Relaxed point defects in CaMgAl2Sn2N6 (Cm)

Each is one defect in a periodic cell, named by the atoms that it adds and removes. Nearby atoms may have rearranged, and its site needn't be the most stable one. Unless it was free, the lattice is the bulk crystal's, which may come from another functional.

N in place of one Ca atom (Al12Ca5Mg6N37Sn12, charge +3), loosely relaxed in r2SCAN:
72
Lattice="0 -10.195 0 -8.8741 -5.0975 -0.0339 -0.0036 0 -10.6259" pbc="T T T"
Al -6.932 -11.861 -10.642
Al -6.93 -8.521 -10.639
Al -1.051 -8.544 -10.602
N -5.5 -5.055 -10.561
Al -1.052 -1.645 -10.6
Al -3.913 -7.041 -10.455
Al -3.925 -3.163 -10.46
N -6.261 -5.086 -9.681
N -6.888 -11.897 -8.719
N -6.885 -8.499 -8.718
N -1.073 -8.453 -8.686
N -1.077 -1.736 -8.68
N -4.002 -6.805 -8.615
N -6.898 -5.111 -8.643
N -4 -3.394 -8.616
N -3.99 -10.198 -8.247
N -1.009 -5.1 -8.219
Sn -8.087 -13.325 -7.961
Sn -8.086 -7.069 -7.964
Mg -7.805 -10.194 -7.866
Mg -1.925 -10.191 -7.861
Sn -5.027 -11.923 -7.816
Sn -5.027 -8.472 -7.814
Sn -2.058 -6.834 -7.838
Sn -2.058 -3.36 -7.837
Mg -4.71 -5.1 -7.638
N -8.121 -13.217 -5.942
N -8.121 -7.168 -5.945
N -5.138 -12.234 -5.81
N -7.462 -10.193 -5.845
N -1.541 -10.193 -5.83
N -5.139 -8.151 -5.808
N -2.202 -7.123 -5.815
N -2.201 -3.066 -5.813
N -4.669 -5.095 -5.619
Ca -7.09 -5.101 -5.353
Al -6.915 -11.856 -5.276
Ca -3.864 -10.197 -5.317
Al -6.917 -8.53 -5.276
Al -1.029 -8.528 -5.258
Ca -0.895 -5.1 -5.31
Al -1.027 -1.664 -5.258
Al -3.967 -6.799 -5.243
Al -3.967 -3.394 -5.245
N -6.937 -11.989 -3.377
N -6.937 -8.394 -3.378
N -0.98 -8.446 -3.346
N -3.937 -6.856 -3.335
N -3.937 -3.338 -3.337
N -0.981 -1.746 -3.344
Mg -4.974 -5.095 -3.245
N -7 -5.097 -3.029
N -4.007 -10.196 -2.869
N -1.005 -5.098 -2.854
Sn -5.041 -11.96 -2.586
Mg -7.78 -10.19 -2.618
Mg -1.909 -10.191 -2.576
Sn -5.041 -8.429 -2.583
Sn -7.964 -13.57 -2.459
Sn -2.032 -6.858 -2.546
Sn -7.964 -6.817 -2.455
Sn -2.033 -3.336 -2.545
N -5.173 -12.297 -0.553
N -7.336 -10.19 -0.605
N -8.228 -13.09 -0.508
N -1.659 -10.192 -0.523
N -5.171 -8.087 -0.55
N -8.227 -7.288 -0.503
N -2.232 -7.062 -0.488
N -2.239 -3.124 -0.488
Ca -3.978 -10.2 -0.123
Ca -0.784 -5.098 -0.1

N in place of one Ca atom (Al12Ca5Mg6N37Sn12, charge -1, atomic moments summing to 1.3 μB), loosely relaxed in r2SCAN:
72
Lattice="0 -10.195 0 -8.8741 -5.0975 -0.0339 -0.0036 0 -10.6259" pbc="T T T"
Al -6.941 -11.869 -10.58
Al -6.941 -8.515 -10.58
Al -1.046 -8.542 -10.567
Al -1.045 -1.648 -10.566
Al -3.984 -6.865 -10.437
Al -3.986 -3.323 -10.438
N -6.945 -11.915 -8.659
N -6.943 -8.471 -8.661
N -1.051 -8.467 -8.651
N -3.982 -6.856 -8.556
N -3.981 -3.337 -8.557
N -1.054 -1.723 -8.649
N -4.006 -10.197 -8.176
N -1.039 -5.097 -8.169
N -6.97 -5.097 -8.019
Sn -8.002 -13.541 -7.93
Sn -8.001 -6.846 -7.933
Sn -5.063 -11.933 -7.807
Mg -7.839 -10.19 -7.829
Mg -1.925 -10.191 -7.824
Sn -5.062 -8.457 -7.808
Sn -2.054 -6.869 -7.813
Mg -4.931 -5.094 -7.838
Sn -2.054 -3.324 -7.812
N -8.186 -13.154 -5.887
N -8.186 -7.227 -5.89
N -5.183 -12.233 -5.787
N -7.493 -10.191 -5.796
N -1.58 -10.191 -5.782
N -5.184 -8.15 -5.79
N -2.228 -7.132 -5.789
N -2.229 -3.053 -5.787
N -4.637 -5.095 -5.653
Ca -7.065 -5.1 -5.529
Ca -3.911 -10.196 -5.31
Al -3.999 -6.786 -5.255
Ca -0.928 -5.1 -5.291
Al -3.999 -3.407 -5.251
Al -6.97 -11.864 -5.246
Al -6.97 -8.519 -5.247
Al -1.034 -8.513 -5.228
Al -1.034 -1.676 -5.228
N -3.974 -6.887 -3.355
N -6.955 -11.968 -3.33
N -6.953 -8.413 -3.332
N -1.039 -8.432 -3.315
N -3.975 -3.317 -3.347
N -1.039 -1.759 -3.312
N -7.174 -5.093 -3.237
Mg -5.069 -5.1 -3.199
N -4.037 -10.196 -2.851
N -1.056 -5.099 -2.807
Mg -1.933 -10.191 -2.554
Sn -7.999 -13.584 -2.473
Sn -5.063 -11.969 -2.505
Mg -7.816 -10.188 -2.548
Sn -5.063 -8.421 -2.502
Sn -2.096 -6.868 -2.491
Sn -7.997 -6.798 -2.471
Sn -2.093 -3.327 -2.488
N -5.289 -5.131 -1.174
N -8.24 -13.071 -0.527
N -5.157 -12.252 -0.467
N -7.393 -10.192 -0.533
N -1.628 -10.192 -0.514
N -5.153 -8.137 -0.463
N -8.236 -7.305 -0.526
N -2.254 -7.125 -0.447
N -2.255 -3.06 -0.444
N -4.543 -5.092 -0.117
Ca -3.932 -10.199 -0.047
Ca -0.841 -5.103 -0.038

N in place of one Ca atom (Al12Ca5Mg6N37Sn12, charge -3), loosely relaxed in r2SCAN:
72
Lattice="0 -10.195 0 -8.8741 -5.0975 -0.0339 -0.0036 0 -10.6259" pbc="T T T"
Al -6.942 -11.853 -10.605
Al -6.856 -8.591 -10.582
Al -0.995 -8.578 -10.577
Al -3.982 -6.74 -10.588
Al -3.951 -3.426 -10.586
Al -0.956 -1.514 -10.499
N -7.9 -6.116 -10.245
N -6.951 -11.886 -8.68
N -6.901 -8.551 -8.685
N -3.999 -6.841 -8.664
N -4.004 -3.37 -8.666
N -1.028 -8.502 -8.647
N -1.154 -1.734 -8.596
N -3.996 -10.202 -8.159
Sn -7.93 -6.73 -8.206
N -1.058 -5.115 -8.195
Sn -7.974 -13.526 -7.901
Sn -5.053 -11.972 -7.864
Sn -2.083 -6.885 -7.869
Mg -4.886 -5.086 -7.879
Mg -7.854 -10.177 -7.844
Mg -1.921 -10.207 -7.786
Sn -5.05 -8.436 -7.844
N -6.886 -4.995 -7.805
Sn -2.097 -3.341 -7.825
N -8.139 -7.178 -6.012
N -8.185 -13.157 -5.856
N -5.184 -12.266 -5.822
N -7.508 -10.193 -5.808
N -5.171 -8.139 -5.809
N -2.23 -7.177 -5.832
N -4.481 -5.103 -5.825
N -2.216 -3.052 -5.785
N -1.605 -10.193 -5.748
Ca -6.885 -5.116 -5.463
Ca -3.928 -10.214 -5.377
Al -6.967 -11.865 -5.267
Al -6.986 -8.492 -5.33
Al -3.982 -6.762 -5.26
Ca -0.972 -5.126 -5.34
Al -0.977 -1.684 -5.306
Al -1.028 -8.52 -5.235
Al -3.983 -3.445 -5.248
N -6.944 -11.967 -3.356
N -6.954 -8.435 -3.394
N -0.982 -1.771 -3.371
N -1.014 -8.42 -3.327
N -3.978 -6.851 -3.349
N -3.982 -3.339 -3.342
N -6.963 -5.09 -3.022
N -4.025 -10.204 -2.943
N -1.062 -5.09 -2.855
Mg -7.838 -10.203 -2.599
Mg -1.918 -10.2 -2.634
Sn -5.052 -8.441 -2.564
Sn -7.981 -13.58 -2.467
Sn -5.051 -11.959 -2.533
Sn -2.093 -6.858 -2.453
Sn -7.958 -6.809 -2.526
Mg -4.917 -5.091 -2.495
Sn -2.087 -3.308 -2.473
N -7.449 -10.192 -0.586
N -1.63 -10.163 -0.62
N -4.169 -5.081 -0.641
N -8.223 -13.048 -0.546
N -5.148 -12.234 -0.497
N -5.114 -8.158 -0.527
N -8.145 -7.35 -0.531
N -2.178 -2.912 -0.458
N -2.205 -7.204 -0.434
Ca -3.851 -10.207 -0.053
Ca -0.956 -5.084 -0.069

N in place of one Ca atom (Al12Ca5Mg6N37Sn12, charge +2, atomic moments summing to 0.7 μB), loosely relaxed in r2SCAN:
72
Lattice="0 -10.195 0 -8.8741 -5.0975 -0.0339 -0.0036 0 -10.6259" pbc="T T T"
Al -6.924 -11.939 -10.593
Al -6.928 -8.504 -10.601
Al -1.12 -8.506 -10.581
Al -1.094 -1.679 -10.587
Al -4.067 -3.332 -10.473
Al -4.125 -6.858 -10.416
N -5.144 -5.111 -10.401
N -6.105 -4.563 -9.765
N -6.919 -11.897 -8.696
N -6.898 -8.542 -8.707
N -1.037 -8.476 -8.677
N -6.795 -5.084 -8.652
N -1.01 -1.721 -8.678
N -3.938 -3.358 -8.587
N -3.984 -6.86 -8.548
N -3.968 -10.216 -8.222
N -1.016 -5.11 -8.238
Sn -7.986 -13.5 -8
Sn -7.951 -6.929 -8.028
Sn -5.021 -11.942 -7.837
Mg -7.834 -10.214 -7.821
Mg -1.899 -10.202 -7.842
Sn -5.021 -8.498 -7.809
Sn -2.037 -6.868 -7.84
Sn -2.013 -3.334 -7.845
Mg -4.762 -5.106 -7.71
N -8.119 -13.243 -5.96
N -8.104 -7.155 -5.982
N -5.147 -12.234 -5.818
N -7.507 -10.2 -5.798
N -1.541 -10.198 -5.808
N -5.145 -8.181 -5.796
N -2.201 -7.134 -5.81
N -2.192 -3.068 -5.813
N -4.666 -5.102 -5.634
Ca -7.074 -5.106 -5.366
Al -6.933 -11.88 -5.299
Ca -3.862 -10.217 -5.333
Al -6.934 -8.525 -5.291
Al -1.017 -8.524 -5.265
Al -3.977 -6.806 -5.262
Ca -0.945 -5.113 -5.303
Al -3.97 -3.4 -5.269
Al -1.004 -1.678 -5.279
N -6.931 -12.004 -3.391
N -6.939 -8.397 -3.384
N -0.986 -1.766 -3.353
N -1.004 -8.432 -3.344
N -3.957 -6.852 -3.341
N -3.944 -3.339 -3.349
Mg -4.984 -5.09 -3.236
N -7.016 -5.095 -2.997
N -4.001 -10.195 -2.88
N -1.013 -5.108 -2.81
Mg -7.79 -10.205 -2.717
Sn -5.037 -11.959 -2.582
Mg -1.899 -10.198 -2.603
Sn -5.043 -8.433 -2.578
Sn -7.993 -13.554 -2.47
Sn -2.07 -6.864 -2.499
Sn -7.98 -6.835 -2.467
Sn -2.053 -3.337 -2.518
N -7.234 -10.215 -0.658
N -8.363 -12.912 -0.573
N -5.181 -12.242 -0.549
N -1.603 -10.192 -0.548
N -5.202 -8.14 -0.54
N -8.31 -7.435 -0.548
N -2.315 -3.136 -0.469
N -2.372 -7.044 -0.444
Ca -3.913 -10.196 -0.092
Ca -0.852 -5.133 -0.084

N in place of one Ca atom (Al12Ca5Mg6N37Sn12, charge +4, atomic moments summing to 0.7 μB), loosely relaxed in r2SCAN:
72
Lattice="0 -10.195 0 -8.8741 -5.0975 -0.0339 -0.0036 0 -10.6259" pbc="T T T"
Al -6.919 -11.896 -10.612
Al -6.899 -8.486 -10.609
Al -1.044 -8.536 -10.592
N -5.47 -5.043 -10.576
Al -1.064 -1.672 -10.594
Al -3.955 -3.156 -10.451
Al -3.932 -7.045 -10.447
N -6.25 -5.07 -9.718
N -6.901 -11.88 -8.711
N -6.896 -8.502 -8.709
N -1.073 -8.456 -8.68
N -6.886 -5.093 -8.679
N -1.077 -1.739 -8.681
N -4.012 -6.805 -8.613
N -4.015 -3.387 -8.612
N -3.98 -10.194 -8.257
N -1.017 -5.099 -8.247
Sn -8.092 -13.313 -7.942
Sn -8.094 -7.073 -7.942
Sn -5.026 -11.908 -7.812
Mg -7.822 -10.192 -7.831
Mg -1.919 -10.193 -7.843
Sn -5.025 -8.478 -7.809
Sn -2.067 -6.832 -7.834
Sn -2.07 -3.364 -7.836
Mg -4.718 -5.098 -7.64
N -8.123 -13.216 -5.93
N -8.12 -7.169 -5.933
N -5.141 -12.226 -5.807
N -7.488 -10.192 -5.819
N -1.534 -10.195 -5.82
N -5.143 -8.156 -5.806
N -2.21 -7.127 -5.813
N -2.211 -3.067 -5.816
N -4.683 -5.096 -5.614
Al -6.915 -11.854 -5.275
Ca -3.857 -10.196 -5.324
Al -6.915 -8.534 -5.273
Al -1.033 -8.526 -5.253
Ca -7.1 -5.099 -5.343
Ca -0.925 -5.103 -5.307
Al -1.034 -1.672 -5.258
Al -3.976 -6.798 -5.244
Al -3.977 -3.395 -5.244
N -6.925 -11.99 -3.378
N -6.927 -8.398 -3.379
N -0.982 -8.439 -3.346
N -3.937 -6.849 -3.333
N -3.943 -3.342 -3.332
N -0.988 -1.765 -3.348
Mg -4.981 -5.096 -3.238
N -7.007 -5.098 -3.001
N -3.984 -10.19 -2.864
N -0.997 -5.099 -2.819
Mg -7.779 -10.191 -2.7
Sn -5.026 -11.949 -2.595
Mg -1.882 -10.196 -2.596
Sn -5.03 -8.43 -2.594
Sn -7.969 -13.559 -2.471
Sn -2.035 -6.859 -2.54
Sn -7.974 -6.83 -2.484
Sn -2.044 -3.342 -2.537
N -7.231 -10.18 -0.653
N -8.255 -13.019 -0.53
N -5.171 -12.239 -0.548
N -1.579 -10.2 -0.543
N -5.169 -8.116 -0.549
N -8.266 -7.391 -0.541
N -2.25 -7.081 -0.483
N -2.262 -3.129 -0.478
Ca -3.895 -10.193 -0.126
Ca -0.826 -5.124 -0.104

N in place of one Ca atom (Al12Ca5Mg6N37Sn12, charge -2, atomic moments summing to 0.7 μB), loosely relaxed in r2SCAN:
72
Lattice="0 -10.195 0 -8.8741 -5.0975 -0.0339 -0.0036 0 -10.6259" pbc="T T T"
Al -6.937 -11.858 -10.604
Al -6.835 -8.624 -10.559
Al -1 -8.58 -10.582
Al -3.981 -6.746 -10.589
Al -3.953 -3.434 -10.585
Al -1.074 -1.551 -10.512
N -7.974 -6.145 -10.235
N -6.94 -11.893 -8.681
N -6.905 -8.521 -8.673
N -1.022 -8.499 -8.655
N -3.99 -6.844 -8.665
N -3.98 -3.353 -8.669
N -1.116 -1.725 -8.615
N -3.997 -10.193 -8.174
N -1.05 -5.116 -8.195
Sn -7.934 -6.755 -8.097
Sn -7.971 -13.528 -7.902
Sn -5.042 -11.965 -7.861
Sn -2.078 -6.889 -7.862
Mg -4.87 -5.081 -7.889
Mg -7.845 -10.183 -7.846
Mg -1.925 -10.196 -7.795
Sn -5.04 -8.43 -7.833
N -6.882 -5.012 -7.848
Sn -2.082 -3.343 -7.831
N -8.138 -7.168 -5.97
N -8.174 -13.16 -5.86
N -5.179 -12.263 -5.822
N -7.505 -10.186 -5.809
N -1.603 -10.193 -5.765
N -5.177 -8.131 -5.801
N -2.228 -7.18 -5.829
N -4.47 -5.096 -5.838
N -2.207 -3.047 -5.798
Ca -6.858 -5.088 -5.468
Ca -3.926 -10.206 -5.375
Al -6.961 -11.859 -5.268
Al -6.983 -8.496 -5.311
Al -3.981 -6.754 -5.262
Ca -0.965 -5.134 -5.339
Al -3.976 -3.44 -5.256
Al -0.99 -1.676 -5.3
Al -1.023 -8.525 -5.243
N -6.939 -11.956 -3.355
N -6.97 -8.423 -3.37
N -3.989 -6.842 -3.352
N -1.01 -1.769 -3.368
N -1.014 -8.434 -3.334
N -3.981 -3.339 -3.346
N -6.964 -5.076 -3.026
N -4.03 -10.19 -2.939
N -1.06 -5.113 -2.861
Mg -7.842 -10.202 -2.595
Mg -1.932 -10.196 -2.631
Sn -5.057 -8.428 -2.564
Sn -7.979 -6.781 -2.568
Sn -7.983 -13.561 -2.482
Sn -5.044 -11.952 -2.536
Sn -2.102 -6.877 -2.476
Mg -4.918 -5.088 -2.497
Sn -2.085 -3.341 -2.498
N -7.471 -10.189 -0.572
N -1.637 -10.179 -0.609
N -4.21 -5.086 -0.625
N -8.217 -13.062 -0.546
N -5.132 -12.225 -0.498
N -5.126 -8.153 -0.526
N -8.033 -7.242 -0.484
N -2.219 -7.229 -0.458
N -2.144 -2.979 -0.474
Ca -3.877 -10.172 -0.058
Ca -0.967 -5.156 -0.063

N in place of one Mg atom (Al12Ca6Mg5N37Sn12, charge +1), loosely relaxed in r2SCAN:
72
Lattice="0 -10.195 0 -8.8741 -5.0975 -0.0339 -0.0036 0 -10.6259" pbc="T T T"
Al -6.959 -11.866 -10.592
Ca -3.922 -10.201 -10.617
Al -1.04 -8.55 -10.567
Al -6.961 -8.522 -10.589
Al -3.983 -6.742 -10.571
Al -3.981 -3.452 -10.571
Al -1.04 -1.642 -10.569
Ca -6.78 -5.105 -10.476
N -6.966 -11.946 -8.675
N -1.061 -8.456 -8.651
N -6.97 -8.444 -8.674
N -3.937 -6.94 -8.692
N -3.931 -3.259 -8.692
N -1.063 -1.735 -8.652
N -4.063 -10.196 -8.11
N -7.111 -5.099 -8.083
N -1.035 -5.098 -8.149
Sn -8.056 -13.508 -7.861
Sn -5.071 -11.991 -7.878
Mg -7.817 -10.194 -7.887
Sn -5.076 -8.402 -7.875
Sn -8.055 -6.88 -7.861
Sn -2.086 -6.855 -7.879
Sn -2.086 -3.339 -7.876
Mg -1.953 -10.192 -7.849
N -4.671 -5.09 -7.223
N -4.386 -5.096 -6.09
N -8.173 -13.199 -5.815
N -5.212 -12.33 -5.827
N -7.414 -10.193 -5.849
N -1.624 -10.193 -5.793
N -5.211 -8.061 -5.825
N -8.173 -7.185 -5.815
N -2.208 -7.116 -5.816
N -2.204 -3.076 -5.813
Ca -7.019 -5.102 -5.478
Ca -3.983 -10.202 -5.412
Ca -0.854 -5.107 -5.365
Al -6.965 -11.867 -5.252
Al -6.965 -8.52 -5.25
Al -1.048 -8.535 -5.229
Al -3.894 -7.021 -5.164
Al -3.892 -3.177 -5.166
Al -1.048 -1.658 -5.23
N -6.959 -11.946 -3.345
N -1.044 -8.45 -3.324
N -6.959 -8.445 -3.344
N -3.994 -6.82 -3.339
N -3.993 -3.377 -3.342
N -1.044 -1.746 -3.323
N -6.971 -5.098 -3.019
N -4.038 -10.197 -2.929
N -1.04 -5.1 -2.901
Mg -7.84 -10.194 -2.55
Sn -8.003 -13.557 -2.534
Sn -5.068 -11.949 -2.512
Mg -1.956 -10.194 -2.543
Sn -5.07 -8.444 -2.51
Sn -8.001 -6.832 -2.536
Sn -2.065 -6.845 -2.501
Mg -4.927 -5.096 -2.511
Sn -2.067 -3.352 -2.502
N -8.119 -13.272 -0.5
N -5.171 -12.261 -0.495
N -7.493 -10.193 -0.521
N -1.625 -10.193 -0.509
N -5.173 -8.125 -0.492
N -8.119 -7.114 -0.502
N -2.201 -7.143 -0.485
N -4.52 -5.096 -0.538
N -2.2 -3.049 -0.485
Ca -0.935 -5.104 -0.021

N in place of one Mg atom (Al12Ca6Mg5N37Sn12, charge -1, atomic moments summing to 1.4 μB), loosely relaxed in r2SCAN:
72
Lattice="0 -10.195 0 -8.8741 -5.0975 -0.0339 -0.0036 0 -10.6259" pbc="T T T"
Al -6.989 -11.865 -10.598
Al -6.991 -8.523 -10.597
Al -1.062 -8.543 -10.558
Al -3.982 -6.781 -10.617
Ca -1.001 -5.102 -10.619
Al -3.984 -3.414 -10.615
Al -1.062 -1.649 -10.559
Ca -3.962 -10.195 -10.534
Ca -6.745 -5.105 -10.456
N -3.911 -7.127 -8.813
N -3.921 -3.087 -8.807
N -7.001 -11.944 -8.68
N -7.004 -8.444 -8.679
N -1.094 -8.421 -8.648
N -1.095 -1.768 -8.647
N -1.061 -5.098 -8.162
N -4.112 -10.195 -8.06
N -7.114 -5.098 -8.108
Sn -8.092 -13.523 -7.865
Sn -5.111 -12 -7.85
Mg -7.861 -10.194 -7.893
Mg -1.979 -10.19 -7.872
Sn -8.093 -6.865 -7.863
Sn -5.113 -8.389 -7.85
Sn -2.19 -6.818 -7.832
Sn -2.189 -3.375 -7.834
N -3.844 -5.103 -6.929
N -8.152 -13.23 -5.818
N -5.218 -12.323 -5.803
N -7.478 -10.194 -5.847
N -1.619 -10.194 -5.83
N -5.22 -8.066 -5.802
N -8.154 -7.159 -5.817
N -2.211 -7.186 -5.777
N -2.213 -3.007 -5.78
N -4.323 -5.098 -5.691
Ca -6.809 -5.104 -5.593
Ca -3.953 -10.201 -5.447
Ca -0.946 -5.1 -5.402
Al -6.981 -11.868 -5.263
Al -6.982 -8.522 -5.262
Al -1.031 -8.561 -5.245
Al -3.932 -6.906 -5.167
Al -3.932 -3.291 -5.166
Al -1.034 -1.633 -5.246
N -6.977 -11.935 -3.351
N -6.979 -8.454 -3.35
N -1.024 -8.485 -3.328
N -3.995 -6.852 -3.309
N -3.996 -3.343 -3.309
N -1.027 -1.712 -3.327
N -4.037 -10.195 -2.97
N -6.939 -5.099 -3.048
N -1.061 -5.097 -2.957
Mg -7.878 -10.194 -2.568
Sn -7.985 -6.815 -2.55
Sn -7.984 -13.574 -2.55
Sn -5.072 -11.93 -2.539
Mg -1.972 -10.194 -2.521
Sn -5.074 -8.46 -2.541
Sn -2.055 -6.864 -2.55
Mg -4.901 -5.096 -2.526
Sn -2.059 -3.332 -2.546
N -8.125 -13.299 -0.508
N -5.204 -12.234 -0.531
N -7.557 -10.194 -0.525
N -1.674 -10.193 -0.476
N -5.209 -8.148 -0.535
N -8.125 -7.088 -0.508
N -2.191 -7.143 -0.541
N -4.499 -5.097 -0.544
N -2.192 -3.048 -0.537

N in place of one Mg atom (Al12Ca6Mg5N37Sn12, charge -3), loosely relaxed in r2SCAN:
72
Lattice="0 -10.195 0 -8.8741 -5.0975 -0.0339 -0.0036 0 -10.6259" pbc="T T T"
Al -7.016 -11.864 -10.596
Al -7.019 -8.526 -10.593
Ca -1.044 -5.099 -10.623
Al -1.1 -8.528 -10.518
Ca -6.76 -5.106 -10.468
Al -1.101 -1.665 -10.52
Ca -3.995 -10.195 -10.422
N -3.829 -7.39 -8.937
N -3.842 -2.826 -8.933
N -7.016 -11.947 -8.677
N -7.019 -8.441 -8.675
N -1.135 -8.377 -8.62
N -1.141 -1.812 -8.619
N -1.02 -5.096 -8.256
N -7.152 -5.1 -8.154
N -4.16 -10.196 -7.966
Sn -8.141 -13.521 -7.861
Mg -7.885 -10.194 -7.889
Mg -1.994 -10.188 -7.878
Sn -8.148 -6.869 -7.861
Sn -5.134 -12.014 -7.82
Sn -5.134 -8.376 -7.82
Sn -2.32 -6.701 -7.76
Sn -2.323 -3.494 -7.76
N -3.635 -5.097 -7.013
N -1.59 -10.194 -5.851
N -8.11 -13.272 -5.81
N -5.225 -12.354 -5.779
N -7.521 -10.194 -5.833
N -5.23 -8.031 -5.779
N -8.112 -7.117 -5.809
N -2.192 -7.279 -5.718
Ca -6.561 -5.108 -5.733
N -2.193 -2.916 -5.716
N -4.108 -5.099 -5.583
Ca -3.905 -10.202 -5.467
Ca -1.125 -5.1 -5.44
Al -6.996 -11.873 -5.265
Al -6.998 -8.517 -5.262
Al -0.99 -8.594 -5.239
Al -3.902 -6.86 -5.157
Al -3.903 -3.338 -5.156
Al -0.991 -1.6 -5.239
N -6.992 -11.93 -3.351
N -6.993 -8.459 -3.35
N -0.995 -8.524 -3.311
N -3.996 -6.875 -3.283
N -3.998 -3.321 -3.283
N -0.997 -1.67 -3.312
N -4.027 -10.194 -2.999
N -6.898 -5.101 -3.022
N -1.064 -5.098 -2.986
Sn -5.077 -11.913 -2.56
Mg -7.901 -10.194 -2.587
Sn -5.078 -8.476 -2.558
Sn -2.04 -6.879 -2.596
Sn -2.042 -3.315 -2.597
Sn -7.962 -13.589 -2.541
Mg -1.978 -10.193 -2.471
Sn -7.965 -6.802 -2.54
Mg -4.864 -5.097 -2.534
N -5.248 -12.227 -0.568
N -5.253 -8.153 -0.567
N -2.192 -7.144 -0.592
N -2.195 -3.047 -0.593
N -8.147 -13.307 -0.498
N -7.588 -10.194 -0.536
N -8.147 -7.081 -0.496
N -4.498 -5.097 -0.516
N -1.718 -10.193 -0.422
Al -3.983 -6.813 -0.027
Al -3.985 -3.382 -0.026

N in place of one Mg atom (Al12Ca6Mg5N37Sn12, charge -2, atomic moments summing to 0.7 μB), loosely relaxed in r2SCAN:
72
Lattice="0 -10.195 0 -8.8741 -5.0975 -0.0339 -0.0036 0 -10.6259" pbc="T T T"
Al -7.008 -11.865 -10.599
Al -7.011 -8.524 -10.598
Al -3.99 -6.799 -10.639
Ca -1.04 -5.102 -10.604
Al -3.993 -3.397 -10.637
Ca -3.986 -10.196 -10.491
Al -1.086 -8.534 -10.539
Al -1.085 -1.659 -10.54
Ca -6.752 -5.105 -10.441
N -3.894 -7.236 -8.874
N -3.906 -2.976 -8.87
N -7.014 -11.946 -8.681
N -7.017 -8.442 -8.681
N -1.125 -8.392 -8.633
N -1.126 -1.798 -8.633
N -1.036 -5.098 -8.193
N -7.137 -5.099 -8.109
N -4.133 -10.195 -8.025
Sn -8.125 -13.518 -7.861
Mg -7.874 -10.194 -7.898
Mg -1.987 -10.19 -7.883
Sn -8.128 -6.872 -7.86
Sn -5.128 -11.999 -7.841
Sn -5.13 -8.39 -7.841
Sn -2.264 -6.758 -7.776
Sn -2.268 -3.437 -7.778
N -3.515 -5.099 -6.915
N -8.13 -13.249 -5.811
N -5.221 -12.327 -5.796
N -7.496 -10.194 -5.845
N -1.592 -10.194 -5.85
N -5.222 -8.059 -5.796
N -8.131 -7.14 -5.809
N -2.195 -7.241 -5.721
N -4.219 -5.096 -5.717
N -2.197 -2.952 -5.723
Ca -6.706 -5.104 -5.633
Ca -3.917 -10.2 -5.466
Ca -0.999 -5.1 -5.427
Al -6.985 -11.868 -5.264
Al -6.986 -8.522 -5.263
Al -1.007 -8.583 -5.232
Al -3.926 -6.878 -5.179
Al -3.927 -3.316 -5.177
Al -1.009 -1.612 -5.233
N -6.988 -11.929 -3.35
N -6.988 -8.46 -3.351
N -1.008 -8.51 -3.311
N -4.004 -6.855 -3.307
N -4.004 -3.34 -3.306
N -1.011 -1.687 -3.313
N -4.029 -10.195 -2.992
N -6.919 -5.1 -3.042
N -1.067 -5.098 -2.984
Sn -5.073 -11.922 -2.559
Mg -7.897 -10.194 -2.57
Sn -5.074 -8.468 -2.559
Sn -2.053 -6.872 -2.582
Sn -2.055 -3.325 -2.58
Sn -7.974 -13.58 -2.543
Mg -1.975 -10.194 -2.49
Sn -7.974 -6.81 -2.544
Mg -4.887 -5.097 -2.522
N -5.232 -12.228 -0.559
N -5.237 -8.154 -0.56
N -2.198 -7.145 -0.574
N -2.2 -3.047 -0.572
N -8.137 -13.309 -0.5
N -7.588 -10.194 -0.523
N -8.136 -7.078 -0.501
N -4.507 -5.098 -0.53
N -1.702 -10.194 -0.442

N in place of one Al atom (Al11Ca6Mg6N37Sn12, charge +2), loosely relaxed in r2SCAN:
72
Lattice="0 -10.195 0 -8.8741 -5.0975 -0.0339 -0.0036 0 -10.6259" pbc="T T T"
Al -6.917 -8.531 -10.588
N -3.959 -3.445 -10.567
Al -6.85 -11.982 -10.526
Al -1.027 -8.535 -10.54
Al -3.904 -6.578 -10.514
Al -1.177 -1.66 -10.498
N -3.994 -3.396 -8.954
N -6.946 -11.97 -8.653
N -6.949 -8.462 -8.68
N -1.024 -8.463 -8.632
N -3.963 -6.801 -8.646
N -1.072 -1.737 -8.623
N -4.021 -10.155 -8.256
N -6.997 -5.144 -8.268
N -0.999 -5.114 -8.249
Sn -5.016 -11.933 -7.944
Sn -8.034 -6.887 -7.85
Mg -4.935 -5.105 -7.902
Sn -2.077 -3.392 -7.921
Sn -7.997 -13.574 -7.844
Mg -7.807 -10.215 -7.838
Mg -1.956 -10.184 -7.828
Sn -5.045 -8.394 -7.843
Sn -2.049 -6.851 -7.829
N -5.142 -12.263 -5.914
N -4.568 -5.084 -5.878
N -2.237 -3.072 -5.887
N -8.108 -13.292 -5.806
N -7.471 -10.223 -5.802
N -1.641 -10.194 -5.78
N -5.169 -8.104 -5.806
N -8.171 -7.186 -5.816
N -2.18 -7.116 -5.789
Al -6.914 -11.905 -5.299
Ca -3.957 -10.193 -5.331
Al -6.945 -8.542 -5.274
Al -3.965 -6.721 -5.279
Ca -6.869 -5.168 -5.331
Ca -0.913 -5.071 -5.314
Al -3.995 -3.44 -5.315
Al -1.088 -1.677 -5.272
Al -1.032 -8.541 -5.243
N -6.872 -12.015 -3.358
N -6.942 -8.44 -3.367
N -4.002 -3.348 -3.373
N -1.016 -8.454 -3.316
N -3.954 -6.754 -3.338
N -1.121 -1.784 -3.323
N -4.051 -10.135 -2.769
N -6.987 -5.179 -2.77
N -0.983 -5.077 -2.756
Mg -7.714 -10.229 -2.605
Mg -4.9 -5.042 -2.552
Sn -7.989 -13.564 -2.537
Sn -4.999 -11.957 -2.479
Mg -1.945 -10.187 -2.544
Sn -5.063 -8.318 -2.537
Sn -8.091 -6.935 -2.545
Sn -2.049 -6.852 -2.516
Sn -2.147 -3.384 -2.481
N -7.075 -10.282 -0.591
N -5.28 -7.711 -0.555
N -8.399 -7.456 -0.554
N -8.09 -13.266 -0.494
N -1.627 -10.195 -0.491
N -2.185 -7.091 -0.467
N -4.91 -12.434 -0.359
N -4.432 -4.711 -0.389
N -2.517 -3.148 -0.348
Ca -3.963 -10.054 -0.066
Ca -6.909 -5.225 -0.079
Ca -0.743 -5.096 -0.065
